Relaxed structures from a DFT study of the reaction O-H* + SiHCl3 → O-SiHCl2* + HCl (first ligand exchange) on amorphous SiO2 with 4.1 OH per nm²

They can include metastable forms and reference structures, such as a clean host or a free molecule. Learned potentials proposed many of the starting structures, and made any amorphous part.

A slab (Cl3H13O60Si30), relaxed in r2SCAN+rVV10 with the first 34 atoms held:
106
Lattice="12.0481 0 0 -0.1842 12.0409 0 0 0 27.5" pbc="T T F"
H 6.495 8.504 6
H 1.397 2.37 6.221
H 5.891 4.253 6.189
H 11.44 11.547 6.235
O 0.269 11.591 6.618
O 0.771 2.226 6.933
O 8.161 3.645 7.092
H 10.633 4.226 7.212
Si 6.606 3.958 7.436
Si 6.571 8.685 7.449
Si 0.771 0.764 7.654
O 7.192 10.182 7.743
H 2.94 4.14 7.884
Si 9.444 3.98 8.027
O 5.941 2.668 8.148
O 7.549 7.546 8.092
O 5.076 8.57 8.086
O 2.237 0.405 8.21
O 6.488 5.182 8.481
O 9.145 0.083 8.704
O 11.695 0.874 8.784
O 9.067 5.368 8.81
O 3.884 10.753 8.875
O 9.703 2.679 8.951
Si 7.654 6.183 8.968
Si 7.948 10.878 9
Si 3.326 0.06 9.347
Si 10.2 1.178 9.301
Si 4.285 9.267 9.312
O 8.806 9.659 9.647
O 2.968 8.441 9.835
O 6.863 11.426 10.101
O 5.329 9.28 10.562
O 2.308 11.819 10.685
Si 3.014 4.292 9.33
O 3.004 5.888 9.462
O 4.47 1.165 9.659
Si 5.366 2.515 9.669
O 4.386 3.749 9.989
O 1.807 3.584 10.152
O 7.32 6.417 10.537
Si 2.847 7.021 10.571
O 6.531 2.618 10.807
O 10.347 1.088 10.902
Si 9.2 9.471 11.214
O 1.403 6.796 11.278
O 11.729 3.265 11.549
O 10.686 9.992 11.495
O 4.134 7.028 11.571
Si 1.296 3.307 11.667
O 9.001 7.958 11.714
Si 7.108 11.486 11.704
O 9.045 3.175 11.772
Si 10.452 2.353 11.917
Si 4.959 8.4 11.91
O 7.963 0.857 12.046
Si 7.612 2.431 12.006
Si 7.655 7.082 11.965
Si 2.014 0.283 12.143
O 8.181 10.358 12.103
O 1.953 1.917 12.221
O 0.338 11.784 12.373
O 6.405 7.994 12.491
O 1.68 4.578 12.633
Si 1.17 6.126 12.742
O 5.865 11.313 12.724
O 3.966 9.253 12.85
Si 11.43 10.573 12.807
O 7.938 6.049 13.17
O 2.774 11.625 13.266
O 10.718 1.818 13.409
O 11.708 6.153 13.351
O 0.232 9.314 13.358
O 7.133 2.764 13.515
O 1.962 7.173 13.715
O 10.359 11.219 13.864
Si 3.374 10.278 13.956
Cl 4.755 5.036 14.224
Si 1.177 8.46 14.368
Si 5.958 11.271 14.375
Si 10.301 0.68 14.48
H 8.018 10.388 14.482
Si 8.239 6.453 14.727
O 8.759 0.984 14.847
Si 11.199 6.62 14.843
O 9.701 7.181 14.756
O 6.234 0.725 14.94
Si 7.375 1.863 14.87
O 2.285 9.505 14.882
O 7.139 10.258 14.858
O 4.579 10.672 14.938
H 7.017 8.318 15.155
O 7.11 7.381 15.385
O 0.153 7.771 15.426
O 8.364 5.097 15.624
O 11.249 0.74 15.788
O 11.14 5.342 15.859
H 7.532 3.713 16.047
Cl 2.192 3.95 16.005
H 9.264 4.942 15.953
H -0.071 4.945 16.124
Si 3.96 5.009 16.082
O 7.252 2.783 16.17
H 11.076 1.407 16.453
Cl 3.569 6.885 16.737
H 4.854 4.318 17.013

A slab (Cl3H13O60Si30), relaxed in r2SCAN+rVV10 with the first 34 atoms held:
106
Lattice="12.0481 0 0 -0.1842 12.0409 0 0 0 27.5" pbc="T T F"
H 6.495 8.504 6
H 1.397 2.37 6.221
H 5.891 4.253 6.189
H 11.44 11.547 6.235
O 0.269 11.591 6.618
O 0.771 2.226 6.933
O 8.161 3.645 7.092
H 10.633 4.226 7.212
Si 6.606 3.958 7.436
Si 6.571 8.685 7.449
Si 0.771 0.764 7.654
O 7.192 10.182 7.743
H 2.94 4.14 7.884
Si 9.444 3.98 8.027
O 5.941 2.668 8.148
O 7.549 7.546 8.092
O 5.076 8.57 8.086
O 2.237 0.405 8.21
O 6.488 5.182 8.481
O 9.145 0.083 8.704
O 11.695 0.874 8.784
O 9.067 5.368 8.81
O 3.884 10.753 8.875
O 9.703 2.679 8.951
Si 7.654 6.183 8.968
Si 7.948 10.878 9
Si 3.326 0.06 9.347
Si 10.2 1.178 9.301
Si 4.285 9.267 9.312
O 8.806 9.659 9.647
O 2.968 8.441 9.835
O 6.863 11.426 10.101
O 5.329 9.28 10.562
O 2.308 11.819 10.685
Si 3.015 4.292 9.329
O 3.002 5.888 9.461
O 4.47 1.165 9.66
Si 5.366 2.515 9.669
O 4.387 3.75 9.989
O 1.809 3.579 10.147
O 7.32 6.418 10.537
Si 2.846 7.02 10.57
O 6.529 2.619 10.81
O 10.35 1.092 10.902
Si 9.196 9.472 11.215
O 1.4 6.797 11.274
O 11.729 3.275 11.539
O 10.68 9.998 11.504
O 4.134 7.027 11.57
Si 1.296 3.308 11.662
O 9 7.958 11.715
Si 7.106 11.489 11.704
O 9.042 3.18 11.768
Si 10.452 2.364 11.91
Si 4.959 8.398 11.909
O 7.969 0.857 12.036
Si 7.613 2.43 12.006
Si 7.655 7.08 11.966
Si 2.011 0.282 12.142
O 8.175 10.356 12.105
O 1.948 1.916 12.219
O 0.335 11.784 12.375
O 6.405 7.992 12.493
O 1.684 4.578 12.625
Si 1.171 6.124 12.738
O 5.863 11.32 12.724
O 3.965 9.253 12.849
Si 11.426 10.576 12.815
O 7.942 6.046 13.168
O 2.769 11.623 13.267
O 10.724 1.835 13.402
O 11.711 6.146 13.351
O 0.227 9.315 13.365
O 7.14 2.753 13.518
O 1.962 7.172 13.711
O 10.365 11.225 13.884
Si 3.372 10.276 13.955
Cl 4.743 4.994 14.217
Si 1.175 8.454 14.367
H 8.003 10.372 14.441
Si 5.955 11.271 14.376
Si 10.31 0.706 14.474
Si 8.244 6.44 14.729
O 8.757 0.955 14.828
Si 11.2 6.607 14.844
O 9.703 7.177 14.757
O 7.137 10.253 14.849
O 6.233 0.721 14.949
Si 7.383 1.851 14.874
O 2.282 9.502 14.882
O 4.575 10.671 14.938
H 7.01 8.296 15.152
O 7.113 7.362 15.39
O 0.152 7.764 15.425
O 8.374 5.081 15.618
O 11.277 0.954 15.748
Cl 2.166 3.837 15.943
H 9.282 4.913 15.923
O 11.125 5.329 15.852
H 11.927 4.831 16.046
H 7.554 3.696 16.058
Si 3.92 4.909 16.063
O 7.265 2.768 16.175
H 11.242 0.348 16.489
Cl 3.506 6.771 16.751
H 4.812 4.212 16.991

A slab (Cl3H13O60Si30), relaxed in r2SCAN+rVV10 with the first 34 atoms held:
106
Lattice="12.0481 0 0 -0.1842 12.0409 0 0 0 27.5" pbc="T T F"
H 6.495 8.504 6
H 1.397 2.37 6.221
H 5.891 4.253 6.189
H 11.44 11.547 6.235
O 0.269 11.591 6.618
O 0.771 2.226 6.933
O 8.161 3.645 7.092
H 10.633 4.226 7.212
Si 6.606 3.958 7.436
Si 6.571 8.685 7.449
Si 0.771 0.764 7.654
O 7.192 10.182 7.743
H 2.94 4.14 7.884
Si 9.444 3.98 8.027
O 5.941 2.668 8.148
O 7.549 7.546 8.092
O 5.076 8.57 8.086
O 2.237 0.405 8.21
O 6.488 5.182 8.481
O 9.145 0.083 8.704
O 11.695 0.874 8.784
O 9.067 5.368 8.81
O 3.884 10.753 8.875
O 9.703 2.679 8.951
Si 7.654 6.183 8.968
Si 7.948 10.878 9
Si 3.326 0.06 9.347
Si 10.2 1.178 9.301
Si 4.285 9.267 9.312
O 8.806 9.659 9.647
O 2.968 8.441 9.835
O 6.863 11.426 10.101
O 5.329 9.28 10.562
O 2.308 11.819 10.685
Si 3.021 4.299 9.33
O 3.033 5.897 9.45
O 4.471 1.163 9.659
Si 5.367 2.512 9.669
O 4.387 3.745 9.991
O 1.809 3.615 10.163
O 7.318 6.419 10.536
Si 2.856 7.018 10.568
O 6.532 2.613 10.806
O 10.35 1.092 10.902
Si 9.197 9.47 11.214
O 1.41 6.771 11.265
O 11.73 3.274 11.546
O 10.683 9.997 11.495
O 4.135 7.031 11.579
Si 1.297 3.317 11.673
O 9.001 7.956 11.714
Si 7.108 11.488 11.705
O 9.044 3.179 11.767
Si 10.453 2.361 11.914
Si 4.96 8.405 11.912
O 7.968 0.856 12.049
Si 7.614 2.431 12.005
Si 7.653 7.083 11.964
Si 2.01 0.287 12.14
O 8.177 10.356 12.102
O 1.954 1.921 12.21
O 0.331 11.795 12.368
O 6.407 7.999 12.492
O 1.674 4.574 12.662
Si 1.173 6.129 12.741
O 5.863 11.319 12.722
O 3.968 9.262 12.849
Si 11.422 10.586 12.805
O 7.93 6.045 13.168
O 11.706 6.163 13.338
O 2.763 11.627 13.267
O 10.719 1.832 13.407
O 0.226 9.333 13.364
O 7.139 2.765 13.513
O 1.957 7.195 13.697
O 10.351 11.235 13.86
Si 3.37 10.283 13.956
Cl 4.666 4.901 14.282
Si 1.17 8.469 14.364
Si 5.957 11.273 14.373
Si 10.309 0.695 14.481
H 8.018 10.39 14.491
Si 8.235 6.45 14.725
O 9.695 7.181 14.745
Si 11.194 6.621 14.831
O 6.248 0.725 14.939
O 8.774 1.011 14.868
Si 7.38 1.87 14.871
O 2.285 9.505 14.884
O 7.135 10.255 14.855
O 4.574 10.685 14.937
H 7.017 8.315 15.148
O 7.108 7.379 15.382
O 0.147 7.771 15.418
Cl 3.064 2.274 15.55
O 8.368 5.093 15.619
O 11.275 0.744 15.776
O 11.131 5.333 15.835
H 9.272 4.94 15.94
H 7.518 3.723 16.048
Si 3.845 4.102 15.95
H 11.967 4.949 16.123
O 7.217 2.798 16.164
H 11.123 1.414 16.444
Cl 2.313 5.325 16.585
H 4.824 4.028 17.033

A slab (Cl3H13O60Si30), relaxed in r2SCAN+rVV10 with the first 34 atoms held:
106
Lattice="12.0481 0 0 -0.1842 12.0409 0 0 0 27.5" pbc="T T F"
H 6.495 8.504 6
H 1.397 2.37 6.221
H 5.891 4.253 6.189
H 11.44 11.547 6.236
O 0.269 11.59 6.618
O 0.771 2.226 6.933
O 8.161 3.645 7.092
H 10.634 4.226 7.212
Si 6.606 3.958 7.436
Si 6.571 8.685 7.449
Si 0.771 0.764 7.654
O 7.192 10.182 7.744
H 2.94 4.14 7.884
Si 9.444 3.98 8.027
O 5.941 2.668 8.148
O 7.549 7.546 8.092
O 5.076 8.57 8.086
O 2.237 0.405 8.21
O 6.488 5.182 8.481
O 9.145 0.083 8.704
O 11.695 0.874 8.784
O 9.067 5.368 8.81
O 3.884 10.753 8.875
O 9.703 2.679 8.951
Si 7.654 6.183 8.968
Si 7.948 10.878 9
Si 3.326 0.06 9.346
Si 10.2 1.178 9.301
Si 4.285 9.267 9.312
O 8.806 9.659 9.647
O 2.968 8.441 9.835
O 6.863 11.426 10.101
O 5.329 9.28 10.562
O 2.308 11.819 10.685
Si 3.023 4.299 9.329
O 3.033 5.897 9.447
O 4.471 1.164 9.659
Si 5.367 2.513 9.669
O 4.389 3.747 9.99
O 1.812 3.612 10.16
O 7.321 6.419 10.536
Si 2.855 7.017 10.565
O 6.532 2.615 10.807
O 10.355 1.098 10.902
Si 9.194 9.472 11.216
O 1.41 6.767 11.261
O 11.731 3.286 11.539
O 10.675 10.004 11.506
O 4.134 7.029 11.576
Si 1.299 3.318 11.67
O 9.001 7.959 11.715
Si 7.106 11.491 11.704
O 9.043 3.184 11.763
Si 10.456 2.373 11.907
Si 4.96 8.402 11.911
O 7.974 0.858 12.038
Si 7.616 2.431 12.003
Si 7.655 7.081 11.966
Si 2.008 0.285 12.139
O 8.171 10.355 12.105
O 1.947 1.918 12.206
O 0.33 11.792 12.374
O 6.405 7.994 12.492
O 1.686 4.572 12.658
Si 1.178 6.125 12.739
O 5.861 11.328 12.722
O 3.969 9.26 12.85
Si 11.416 10.589 12.817
O 7.937 6.049 13.171
O 11.714 6.15 13.342
O 2.761 11.624 13.267
O 10.728 1.848 13.401
O 0.213 9.332 13.379
O 7.141 2.758 13.513
O 1.96 7.198 13.688
O 10.353 11.243 13.881
Si 3.37 10.28 13.956
Cl 4.743 5.014 14.29
Si 1.169 8.462 14.365
H 8.007 10.387 14.444
Si 5.955 11.277 14.373
Si 10.315 0.724 14.476
Si 8.24 6.454 14.73
O 9.705 7.18 14.75
O 8.767 0.985 14.847
Si 11.199 6.604 14.835
O 7.138 10.259 14.845
O 6.245 0.724 14.948
Si 7.383 1.863 14.872
O 2.281 9.504 14.884
O 4.573 10.683 14.937
H 7.031 8.329 15.14
Cl 3.183 2.309 15.427
O 7.12 7.395 15.381
O 0.154 7.756 15.422
O 8.359 5.1 15.628
O 11.295 0.962 15.742
O 11.108 5.316 15.83
Si 3.896 4.143 15.909
H 9.27 4.923 15.921
H 7.531 3.718 16.049
H 11.9 4.805 16.025
O 7.23 2.792 16.163
H 11.236 0.379 16.499
Cl 2.317 5.304 16.532
H 4.848 4.059 17.016

A slab (Cl2H12O60Si30), relaxed in r2SCAN+rVV10 with the first 34 atoms held:
104
Lattice="12.0481 0 0 -0.1842 12.0409 0 0 0 27.5" pbc="T T F"
H 6.495 8.504 6
H 1.397 2.37 6.221
H 5.891 4.253 6.189
H 11.44 11.547 6.235
O 0.269 11.591 6.618
O 0.771 2.226 6.933
O 8.161 3.645 7.092
H 10.633 4.226 7.212
Si 6.606 3.958 7.436
Si 6.571 8.685 7.449
Si 0.771 0.764 7.654
O 7.192 10.182 7.743
H 2.94 4.14 7.884
Si 9.444 3.98 8.027
O 5.941 2.668 8.148
O 7.549 7.546 8.092
O 5.076 8.57 8.086
O 2.237 0.405 8.21
O 6.488 5.182 8.481
O 9.145 0.083 8.704
O 11.695 0.874 8.784
O 9.067 5.368 8.81
O 3.884 10.753 8.875
O 9.703 2.679 8.951
Si 7.654 6.183 8.968
Si 7.948 10.878 9
Si 3.326 0.06 9.347
Si 10.2 1.178 9.301
Si 4.285 9.267 9.312
O 8.806 9.659 9.647
O 2.968 8.441 9.835
O 6.863 11.426 10.101
O 5.329 9.28 10.562
O 2.308 11.819 10.685
Si 3.014 4.294 9.329
O 3.01 5.89 9.459
O 4.471 1.164 9.661
Si 5.365 2.515 9.669
O 4.383 3.747 9.988
O 1.805 3.59 10.152
O 7.322 6.419 10.536
Si 2.851 7.02 10.571
O 6.529 2.624 10.809
O 10.353 1.096 10.902
Si 9.196 9.474 11.216
O 1.405 6.788 11.274
O 10.683 9.997 11.504
O 11.731 3.276 11.557
O 4.134 7.028 11.575
Si 1.301 3.309 11.668
O 9.001 7.961 11.714
Si 7.106 11.493 11.705
O 9.042 3.183 11.775
Si 10.45 2.366 11.911
Si 4.961 8.4 11.91
O 7.967 0.864 12.033
Si 7.608 2.437 12.009
Si 7.656 7.082 11.966
Si 2.014 0.28 12.142
O 8.182 10.366 12.104
O 1.953 1.913 12.213
O 0.335 11.787 12.38
O 6.408 7.999 12.488
O 1.697 4.573 12.638
Si 1.177 6.119 12.739
O 5.865 11.328 12.728
O 3.968 9.259 12.845
Si 11.434 10.569 12.813
O 7.939 6.051 13.17
O 11.712 6.136 13.342
O 2.762 11.618 13.271
O 10.716 1.824 13.404
O 0.239 9.312 13.361
O 7.131 2.76 13.52
O 1.965 7.163 13.713
O 10.379 11.218 13.89
Si 3.371 10.272 13.958
Si 1.176 8.444 14.369
Si 5.949 11.282 14.381
Si 10.281 0.688 14.458
H 8.013 10.413 14.505
Si 8.235 6.465 14.729
O 9.701 7.192 14.75
O 8.738 0.933 14.809
Si 11.19 6.602 14.833
Si 7.377 1.856 14.876
O 2.293 9.48 14.882
O 7.129 10.266 14.862
O 4.572 10.676 14.939
O 6.22 0.734 14.951
H 7.026 8.343 15.138
O 7.106 7.404 15.363
O 0.148 7.751 15.418
Cl 1.297 2.928 15.565
O 8.35 5.115 15.63
O 11.164 0.881 15.8
H 11.822 4.665 15.831
O 11.106 5.313 15.827
H 9.259 4.942 15.926
H 7.545 3.708 16.066
O 7.322 2.762 16.184
Si 0.383 1.414 16.624
Cl 1.556 11.975 16.866
H 12.013 1.947 17.922

A slab (Cl2H12O60Si30), relaxed in r2SCAN+rVV10 with the first 34 atoms held:
104
Lattice="12.0481 0 0 -0.1842 12.0409 0 0 0 27.5" pbc="T T F"
H 6.495 8.504 6
H 1.397 2.37 6.221
H 5.891 4.253 6.189
H 11.44 11.547 6.236
O 0.269 11.59 6.618
O 0.771 2.226 6.933
O 8.161 3.645 7.092
H 10.634 4.226 7.212
Si 6.606 3.958 7.436
Si 6.571 8.685 7.449
Si 0.771 0.764 7.654
O 7.192 10.182 7.744
H 2.94 4.14 7.884
Si 9.444 3.98 8.027
O 5.941 2.668 8.148
O 7.549 7.546 8.092
O 5.076 8.57 8.086
O 2.237 0.405 8.21
O 6.488 5.182 8.481
O 9.145 0.083 8.704
O 11.695 0.874 8.784
O 9.067 5.368 8.81
O 3.884 10.753 8.875
O 9.703 2.679 8.951
Si 7.654 6.183 8.968
Si 7.948 10.878 9
Si 3.326 0.06 9.346
Si 10.2 1.178 9.301
Si 4.285 9.267 9.312
O 8.806 9.659 9.647
O 2.968 8.441 9.835
O 6.863 11.426 10.101
O 5.329 9.28 10.562
O 2.308 11.819 10.685
Si 3.017 4.296 9.332
O 3.013 5.892 9.462
O 4.471 1.164 9.661
Si 5.368 2.514 9.671
O 4.386 3.746 9.989
O 1.809 3.597 10.162
O 7.32 6.42 10.535
Si 2.853 7.021 10.575
O 6.53 2.616 10.815
O 10.356 1.095 10.902
Si 9.2 9.466 11.21
O 1.412 6.789 11.285
O 10.693 9.984 11.474
O 11.732 3.278 11.562
O 4.137 7.03 11.579
Si 1.301 3.315 11.677
O 9.003 7.955 11.712
Si 7.113 11.487 11.705
O 9.046 3.177 11.779
Si 10.455 2.362 11.915
Si 4.963 8.403 11.912
O 7.974 0.857 12.04
Si 7.613 2.43 12.015
Si 7.655 7.08 11.966
Si 2.014 0.285 12.141
O 8.188 10.359 12.1
O 1.952 1.918 12.22
O 0.335 11.788 12.37
O 6.41 8.001 12.489
O 1.692 4.576 12.654
O 5.872 11.318 12.728
Si 1.18 6.126 12.753
O 3.967 9.261 12.847
Si 11.437 10.562 12.784
O 7.936 6.044 13.166
O 0.253 9.313 13.331
O 2.766 11.629 13.269
O 10.727 1.813 13.405
O 11.715 6.153 13.353
O 7.145 2.751 13.529
O 1.97 7.173 13.727
O 10.355 11.195 13.841
Si 3.375 10.282 13.955
Si 10.297 0.657 14.441
Si 1.179 8.462 14.363
Si 5.963 11.27 14.38
H 8.016 10.373 14.485
Si 8.238 6.453 14.726
O 9.691 7.206 14.737
O 8.77 0.943 14.838
Si 11.187 6.634 14.836
Si 7.397 1.851 14.887
O 2.283 9.51 14.882
O 7.135 10.245 14.857
O 4.577 10.68 14.937
O 6.249 0.719 14.955
H 7.016 8.315 15.147
O 7.099 7.376 15.369
O 0.139 7.793 15.413
O 8.375 5.099 15.617
O 11.256 0.745 15.745
Cl 1.25 2.926 15.82
H 9.282 4.945 15.936
O 11.101 5.37 15.855
H 11.841 4.761 15.964
H 7.562 3.698 16.078
O 7.314 2.759 16.191
Si -0.021 1.651 16.82
H 0.777 0.813 17.714
Cl 10.704 2.763 17.884

A slab (Cl2H12O60Si30), relaxed in r2SCAN+rVV10 with the first 34 atoms held:
104
Lattice="12.0481 0 0 -0.1842 12.0409 0 0 0 27.5" pbc="T T F"
H 6.495 8.504 6
H 1.397 2.37 6.221
H 5.891 4.253 6.189
H 11.44 11.547 6.236
O 0.269 11.59 6.618
O 0.771 2.226 6.933
O 8.161 3.645 7.092
H 10.634 4.226 7.212
Si 6.606 3.958 7.436
Si 6.571 8.685 7.449
Si 0.771 0.764 7.654
O 7.192 10.182 7.744
H 2.94 4.14 7.884
Si 9.444 3.98 8.027
O 5.941 2.668 8.148
O 7.549 7.546 8.092
O 5.076 8.57 8.086
O 2.237 0.405 8.21
O 6.488 5.182 8.481
O 9.145 0.083 8.704
O 11.695 0.874 8.784
O 9.067 5.368 8.81
O 3.884 10.753 8.875
O 9.703 2.679 8.951
Si 7.654 6.183 8.968
Si 7.948 10.878 9
Si 3.326 0.06 9.346
Si 10.2 1.178 9.301
Si 4.285 9.267 9.312
O 8.806 9.659 9.647
O 2.968 8.441 9.835
O 6.863 11.426 10.101
O 5.329 9.28 10.562
O 2.308 11.819 10.685
Si 3.014 4.297 9.329
O 3.009 5.892 9.456
O 4.472 1.165 9.661
Si 5.362 2.517 9.668
O 4.387 3.752 9.987
O 1.813 3.583 10.153
O 7.314 6.424 10.531
Si 2.848 7.019 10.573
O 6.522 2.62 10.818
O 10.332 1.088 10.904
Si 9.203 9.469 11.213
O 1.407 6.782 11.277
O 11.731 3.267 11.533
O 10.687 9.991 11.501
O 4.138 7.024 11.57
Si 1.3 3.309 11.668
O 8.996 7.959 11.712
Si 7.104 11.479 11.702
O 9.039 3.176 11.762
Si 10.453 2.364 11.906
Si 4.958 8.398 11.91
Si 7.609 2.44 12.007
Si 7.651 7.081 11.962
Si 2.008 0.277 12.144
O 7.929 0.858 12.086
O 8.191 10.367 12.102
O 1.948 1.911 12.219
O 0.329 11.784 12.375
O 6.407 7.998 12.493
O 1.69 4.57 12.638
Si 1.17 6.12 12.749
O 5.855 11.271 12.708
O 3.961 9.248 12.85
Si 11.427 10.57 12.817
O 7.934 6.027 13.143
O 11.708 6.15 13.34
O 2.762 11.613 13.269
O 10.713 1.836 13.399
O 0.227 9.318 13.375
O 7.161 2.786 13.538
O 1.963 7.174 13.71
O 10.351 11.228 13.87
Si 3.356 10.261 13.96
Si 1.16 8.439 14.38
H 8.007 10.314 14.43
Si 5.954 11.218 14.353
Si 10.348 0.696 14.48
Si 8.26 6.401 14.709
O 9.701 7.154 14.737
Si 7.402 1.814 14.825
O 7.14 10.223 14.846
O 6.263 0.688 14.892
O 8.811 1.023 14.898
Si 11.2 6.564 14.858
O 2.276 9.487 14.89
O 4.57 10.663 14.936
H 7.018 8.239 15.18
O 7.111 7.297 15.383
O 0.143 7.74 15.425
O 8.498 5.045 15.562
O 11.338 0.761 15.75
H 7.812 4.385 15.723
O 11.256 5.283 15.84
H 10.374 4.917 16.007
O 7.209 2.756 16.143
H 11.489 1.603 16.184
Cl 4.595 2.406 17.574
Si 6.616 2.506 17.647
Cl 7.372 0.764 18.367
H 7.036 3.632 18.483
